Relaxed structures from a DFT study of one W atom on free-standing pristine monolayer 1H-MoTe2

They can include metastable forms and reference structures, such as a clean host or a free molecule. Learned potentials proposed many of the starting structures, and made any amorphous part.

A slab (Mo21Te42W, net moment 4 μB), relaxed in r2SCAN+rVV10:
64
Lattice="15.928 3.0653 0 -10.6187 12.2614 0 0 0 18" pbc="T T F"
Te 1.747 1.036 6.444
Te 5.304 1.032 6.367
Te -0.003 4.063 6.445
Te 3.538 4.089 6.368
Te 7.075 4.088 6.355
Te 10.624 4.093 6.366
Te 14.178 4.099 6.445
Te -1.778 7.145 6.367
Te 1.769 7.144 6.365
Te 5.307 7.15 6.356
Te -5.311 7.151 6.355
Te 8.85 7.154 6.356
Te 12.386 7.152 6.367
Te -7.089 10.222 6.366
Te -3.55 10.227 6.359
Te -0.005 10.206 6.36
Te 3.54 10.22 6.356
Te 7.075 10.22 6.355
Te -1.76 13.287 6.36
Te 1.778 13.282 6.366
Te 5.309 13.283 6.367
Mo 7.077 8.175 8.149
Mo 7.089 2.046 8.153
Mo 10.627 2.046 8.163
Mo 3.568 2.071 8.182
Mo -1.811 5.122 8.182
Mo 1.805 5.123 8.181
Mo 5.309 5.109 8.159
Mo 8.84 5.109 8.152
Mo 12.357 5.134 8.181
Mo -3.548 8.184 8.153
Mo -0.005 8.165 8.163
Mo 3.541 8.181 8.152
Mo 10.617 8.175 8.159
Mo -8.857 11.202 8.181
Mo -5.317 11.247 8.163
Mo -1.772 11.24 8.152
Mo 1.763 11.23 8.153
Mo 5.307 11.239 8.159
Mo 8.85 11.234 8.152
Mo 3.545 14.265 8.182
Mo -0.001 2.044 8.264
Te 5.312 7.158 9.947
Te 8.84 7.154 9.947
Te 7.08 10.211 9.948
Te 1.875 0.961 10.031
Te 14.051 4.026 10.029
Te 3.563 4.104 9.986
Te 7.08 4.089 9.953
Te 10.585 4.087 9.963
Te -0.003 4.211 10.029
Te -5.313 7.154 9.952
Te -1.791 7.181 9.963
Te 1.783 7.181 9.964
Te 12.36 7.167 9.986
Te -7.064 10.191 9.963
Te -3.543 10.226 9.952
Te -0.008 10.213 9.951
Te 3.538 10.216 9.952
Te -5.278 13.286 9.963
Te -1.764 13.281 9.951
Te 1.753 13.253 9.964
Te 5.309 13.253 9.986
W -0.002 2.045 11.645

A slab (Mo21Te42W, net moment 4 μB), relaxed in r2SCAN+rVV10:
64
Lattice="15.928 3.0653 0 -10.6187 12.2614 0 0 0 18" pbc="T T F"
Te 1.767 1.03 6.442
Te 5.308 1.055 6.366
Te -3.541 4.117 6.353
Te -0.008 4.111 6.364
Te 3.539 4.11 6.363
Te 7.077 4.116 6.354
Te 10.62 4.121 6.353
Te 14.155 4.119 6.365
Te -5.319 7.189 6.364
Te -1.78 7.193 6.357
Te 1.765 7.173 6.357
Te 5.31 7.186 6.353
Te 8.845 7.186 6.353
Te 3.549 10.249 6.364
Te 7.079 10.25 6.366
Te -7.102 10.264 6.442
Te -3.546 10.26 6.365
Te 0.01 10.253 6.357
Te -1.773 13.316 6.353
Te 1.776 13.321 6.364
Te 5.329 13.327 6.442
Mo 10.61 2.076 8.149
Mo 5.311 5.147 8.149
Mo 8.847 5.141 8.146
Mo -0.002 8.206 8.15
Mo 10.62 8.201 8.15
Mo -0.041 2.089 8.179
Mo 3.574 2.09 8.179
Mo 7.079 2.075 8.157
Mo 1.765 5.132 8.16
Mo 12.387 5.142 8.156
Mo -1.778 5.151 8.151
Mo -3.547 8.214 8.161
Mo 3.533 8.196 8.151
Mo 7.077 8.205 8.157
Mo 5.315 11.231 8.18
Mo 8.841 11.234 8.179
Mo -5.281 11.299 8.18
Mo -1.76 11.273 8.151
Mo 1.778 11.273 8.16
Mo 3.508 14.363 8.179
Mo -8.851 11.272 8.262
Te -3.543 4.121 9.95
Te 7.082 4.125 9.945
Te 10.61 4.121 9.945
Te -1.773 7.192 9.95
Te 1.762 7.179 9.949
Te 5.308 7.182 9.95
Te 8.85 7.178 9.946
Te 0.006 10.247 9.949
Te 5.333 1.07 9.984
Te 1.767 1.177 10.027
Te -0.02 4.147 9.961
Te 3.553 4.148 9.961
Te 14.13 4.134 9.984
Te -5.294 7.158 9.961
Te -6.976 10.19 10.029
Te 3.523 10.22 9.962
Te 7.078 10.22 9.983
Te -3.508 10.252 9.962
Te -1.769 13.317 9.95
Te 1.736 13.315 9.961
Te 5.201 13.254 10.028
W -8.853 11.274 11.647

A slab (Mo21Te42W, net moment 2 μB), relaxed in r2SCAN+rVV10:
64
Lattice="15.928 3.0653 0 -10.6187 12.2614 0 0 0 18" pbc="T T F"
Te 3.531 4.27 7.098
Te -5.133 7.06 7.106
Te -6.862 10.115 7.12
Te -3.386 10.141 7.102
Te 3.418 10.202 7.093
Te 1.694 1.115 7.22
Te -3.517 4.071 7.217
Te 0.016 4.136 7.205
Te 7.038 4.117 7.219
Te 10.575 4.094 7.218
Te 14.107 4.123 7.164
Te -1.708 7.144 7.18
Te 1.76 7.213 7.205
Te 5.316 7.238 7.213
Te 8.843 7.194 7.199
Te -0.013 10.255 7.198
Te -1.835 13.299 7.186
Te 1.709 13.299 7.215
Te 5.216 13.344 7.243
Te 5.197 1.003 7.299
Te 7.081 10.365 7.299
Mo 10.532 2.028 9
Mo -0.133 2.111 9
Mo 7.052 2.059 9
Mo 3.416 2.428 9
Mo -1.741 5.149 9
Mo 12.372 5.099 9
Mo 1.803 5.187 9
Mo 5.266 5.179 9
Mo 8.816 5.16 9
Mo -6.685 8.061 9
Mo -3.455 8.146 9
Mo -0.013 8.22 9
Mo 7.096 8.226 9
Mo 10.639 8.182 9
Mo 3.522 8.252 9
Mo -5.007 11.009 9
Mo 1.75 11.217 9
Mo 4.951 11.199 9
Mo -1.787 11.259 9
W -7.39 12.053 9
Mo 7.142 12.654 9
Mo 3.417 14.42 9
Te 5.197 1.003 10.701
Te 7.081 10.365 10.701
Te 1.694 1.115 10.78
Te -3.517 4.071 10.783
Te 0.016 4.136 10.795
Te 7.038 4.117 10.781
Te 10.575 4.094 10.783
Te 14.107 4.123 10.837
Te -1.708 7.144 10.82
Te 1.76 7.213 10.795
Te 5.316 7.238 10.787
Te 8.843 7.194 10.801
Te -0.013 10.255 10.803
Te -1.835 13.299 10.814
Te 1.709 13.299 10.785
Te 5.216 13.344 10.757
Te 3.531 4.27 10.903
Te -5.133 7.06 10.894
Te -6.862 10.115 10.88
Te -3.386 10.141 10.898
Te 3.418 10.202 10.907

A slab (Mo21Te42W), relaxed in r2SCAN+rVV10:
64
Lattice="15.928 3.0653 0 -10.6187 12.2614 0 0 0 18" pbc="T T F"
Te 1.588 13.189 7.04
Te 0.012 4.3 7.075
Te -6.891 10.116 7.076
Te 1.776 1.034 7.232
Te -3.526 4.103 7.193
Te 3.51 4.126 7.216
Te 7.04 4.079 7.203
Te 10.589 4.057 7.209
Te 14.137 4.168 7.238
Te -5.28 7.117 7.206
Te 8.86 7.122 7.21
Te -1.778 7.182 7.198
Te 1.788 7.218 7.186
Te 5.314 7.173 7.21
Te -3.488 10.204 7.182
Te -0.018 10.197 7.2
Te 3.527 10.242 7.201
Te 7.12 10.194 7.201
Te -5.329 13.246 7.212
Te 5.389 13.229 7.238
Te -1.828 13.279 7.201
Mo 7.035 2.031 9
Mo 3.567 2.079 9
Mo -0.01 2.514 9.001
Mo -1.749 5.146 9
Mo 5.29 5.133 9
Mo 8.821 5.07 9
Mo 1.723 5.209 9
Mo 12.312 5.154 9
Mo -7.029 8.167 9
Mo -3.528 8.187 9
Mo 0.003 8.173 9
Mo 3.535 8.215 9
Mo 7.109 8.171 9
Mo 10.647 8.152 9
Mo -8.443 11.004 9.001
Mo -5.255 11.152 9
Mo -1.767 11.237 9
Mo 5.332 11.156 9
Mo 1.722 11.251 9
Mo 3.074 14.049 9
Mo -0.039 14.249 9
W 5.249 15.295 9.001
Te 1.776 1.034 10.77
Te -3.526 4.103 10.808
Te 3.511 4.126 10.785
Te 7.04 4.078 10.797
Te 10.588 4.057 10.791
Te 14.137 4.169 10.763
Te -5.28 7.116 10.794
Te 8.86 7.122 10.79
Te -1.778 7.182 10.802
Te 1.787 7.218 10.815
Te 5.314 7.173 10.79
Te -3.488 10.204 10.818
Te -0.018 10.197 10.8
Te 3.526 10.242 10.8
Te 7.12 10.194 10.8
Te -5.329 13.246 10.789
Te 5.39 13.228 10.763
Te -1.828 13.279 10.799
Te 0.012 4.3 10.926
Te -6.891 10.116 10.925
Te 1.588 13.188 10.96

A slab (Mo21Te42W), relaxed in r2SCAN+rVV10:
64
Lattice="15.928 3.0653 0 -10.6187 12.2614 0 0 0 18" pbc="T T F"
Te -6.912 10.129 6.479
Te 1.598 13.201 6.487
Te 1.773 1.104 6.581
Te 7.054 4.12 6.648
Te 10.58 4.096 6.648
Te 14.129 4.187 6.567
Te -3.47 10.172 6.615
Te -5.316 13.269 6.629
Te -1.846 13.264 6.6
Te 0.005 4.101 6.664
Te 3.553 4.093 6.679
Te -5.301 7.14 6.696
Te -1.742 7.125 6.675
Te 1.796 7.159 6.696
Te 5.308 7.209 6.711
Te 8.832 7.197 6.671
Te 12.371 7.154 6.685
Te 0.027 10.189 6.689
Te 3.616 10.318 6.826
Te 7.011 10.326 6.83
Te 5.303 13.402 6.928
Mo -8.447 11.31 8.306
Mo 3.135 14.407 8.298
Mo 3.526 2.002 8.428
Mo 7.057 2.05 8.424
Mo 8.823 5.137 8.448
Mo 12.389 5.074 8.433
Mo -5.237 11.194 8.398
Mo -1.778 11.242 8.435
Mo -0.091 14.266 8.395
Mo -0.017 2.088 8.469
Mo -1.756 5.084 8.478
Mo 1.763 5.093 8.48
Mo 5.312 5.129 8.473
Mo 0.01 8.148 8.489
Mo -7.032 8.246 8.492
Mo -3.499 8.168 8.46
Mo 3.522 8.193 8.516
Mo 7.107 8.195 8.508
Mo 10.609 8.166 8.489
Mo 1.74 11.303 8.491
Mo 5.305 11.362 8.741
W 5.307 14.272 9.504
Te 3.552 4.047 10.243
Te 7.074 4.08 10.245
Te 10.586 4.054 10.204
Te -3.513 10.213 10.246
Te -5.302 13.247 10.207
Te -1.816 13.283 10.233
Te 1.752 0.992 10.299
Te 0.003 4.081 10.294
Te 14.157 4.06 10.31
Te -1.762 7.13 10.277
Te 1.764 7.127 10.297
Te 8.859 7.137 10.294
Te 12.386 7.108 10.255
Te -5.268 7.164 10.267
Te 5.314 7.161 10.29
Te -0.031 10.228 10.256
Te 3.433 10.216 10.341
Te 7.188 10.218 10.33
Te -6.996 10.257 10.284
Te 1.679 13.332 10.27
Te 5.298 12.694 11.521

A slab (Mo21Te42W, net moment 2 μB), relaxed in r2SCAN+rVV10:
64
Lattice="15.928 3.0653 0 -10.6187 12.2614 0 0 0 18" pbc="T T F"
Te 0.058 4.233 7.092
Te -5.135 7.102 7.097
Te 3.404 10.152 7.101
Te 1.618 13.212 7.108
Te 5.126 13.172 7.12
Te 1.88 1.105 7.224
Te 5.377 1.083 7.163
Te -3.458 4.072 7.214
Te 10.67 4.104 7.198
Te 3.596 4.162 7.218
Te 7.121 4.157 7.217
Te -1.701 7.164 7.205
Te 1.819 7.176 7.197
Te 5.366 7.233 7.186
Te 8.907 7.206 7.218
Te -3.493 10.213 7.204
Te -0.027 10.202 7.18
Te -6.95 10.271 7.239
Te -1.784 13.305 7.218
Te 14.299 4.046 7.3
Te 7.128 10.355 7.299
Mo 3.702 2.117 9
Mo 7.089 2.099 9
Mo 10.625 2.057 9
Mo 0.159 2.405 9
Mo -1.681 5.119 9
Mo 8.924 5.146 9
Mo 12.44 5.098 9
Mo 1.771 5.169 9
Mo 5.353 5.224 9
Mo -6.674 8.12 9
Mo -3.477 8.14 9
Mo 0.059 8.197 9
Mo 3.575 8.212 9
Mo 7.118 8.218 9
Mo 10.711 8.211 9
Mo 4.961 11.121 9
Mo -1.737 11.227 9
Mo 1.715 11.21 9
Mo -5.164 11.362 9
W -10.273 12.035 9
Mo 7.06 12.642 9
Mo 3.264 14.06 9
Te 14.298 4.046 10.7
Te 7.128 10.355 10.702
Te 1.88 1.105 10.776
Te 5.377 1.083 10.837
Te -3.458 4.071 10.786
Te 10.67 4.104 10.802
Te 3.596 4.162 10.782
Te 7.121 4.157 10.783
Te -1.7 7.164 10.795
Te 1.819 7.176 10.803
Te 5.366 7.233 10.814
Te 8.908 7.206 10.782
Te -3.493 10.213 10.797
Te -0.027 10.202 10.82
Te -6.95 10.271 10.762
Te -1.784 13.305 10.782
Te 0.058 4.233 10.908
Te -5.135 7.102 10.903
Te 3.404 10.152 10.899
Te 1.618 13.212 10.892
Te 5.126 13.172 10.88
